Relaxed point defects in FePt2Co3 (Cmmm)

Each is one defect in a periodic cell, named by the atoms that it adds and removes. Nearby atoms may have rearranged, and its site needn't be the most stable one. Unless it was free, the lattice is the bulk crystal's, which may come from another functional.

One Fe vacancy (Co36Fe11Pt24, net moment 110.7 μB), relaxed in r2SCAN:
71
Lattice="-5.5082 5.6975 7.3638 5.5082 5.6975 7.3638 0 22.79 14.7276" pbc="T T T"
Co 0 1.773 1.806
Pt 0 3.847 3.676
Co 0 5.697 5.524
Fe -1.836 5.697 7.364
Fe 1.836 5.697 7.364
Pt -3.691 7.507 7.364
Pt 0 7.544 7.364
Pt 3.691 7.507 7.364
Fe 0 11.395 7.364
Co -1.833 7.552 9.208
Co 1.833 7.552 9.208
Co -3.674 9.546 9.206
Co 0 9.549 9.201
Co 3.674 9.546 9.206
Co -1.847 11.395 9.197
Co 1.847 11.395 9.197
Co 0 13.241 9.201
Pt -1.834 9.55 11.044
Pt 1.834 9.55 11.044
Pt -1.834 13.24 11.044
Pt 1.834 13.24 11.044
Fe -3.67 11.395 11.051
Fe 0 11.395 11.055
Fe 3.67 11.395 11.051
Pt 0 15.242 11.052
Co -1.861 11.395 12.881
Co 1.861 11.395 12.881
Co -3.675 13.249 12.884
Co 0 13.168 12.922
Co 3.675 13.249 12.884
Co -1.834 15.243 12.885
Co 1.834 15.243 12.885
Co 0 17.092 12.896
Pt -3.657 15.234 14.728
Pt 0 15.213 14.728
Pt 3.657 15.234 14.728
Fe -1.817 17.092 14.728
Fe 1.817 17.092 14.728
Pt -3.657 18.951 14.728
Pt 0 18.972 14.728
Pt 3.657 18.951 14.728
Co 0 21.017 16.534
Co 0 17.092 16.559
Co -1.834 18.942 16.57
Co 1.834 18.942 16.57
Co -3.675 20.936 16.571
Co 3.675 20.936 16.571
Co -1.861 22.79 16.574
Co 1.861 22.79 16.574
Pt 0 18.943 18.403
Pt -1.834 20.945 18.411
Pt 1.834 20.945 18.411
Fe -3.67 22.79 18.405
Fe 0 22.79 18.4
Fe 3.67 22.79 18.405
Pt -1.834 24.635 18.411
Pt 1.834 24.635 18.411
Co -3.674 24.639 20.249
Co 3.674 24.639 20.249
Co -1.833 26.633 20.248
Co 1.833 26.633 20.248
Co 0 20.944 20.254
Co -1.847 22.79 20.258
Co 1.847 22.79 20.258
Co 0 24.636 20.254
Pt 0 26.641 22.091
Pt -3.691 26.678 22.091
Pt 3.691 26.678 22.091
Co 0 28.487 23.932
Pt 0 30.338 25.779
Co 0 32.412 27.649
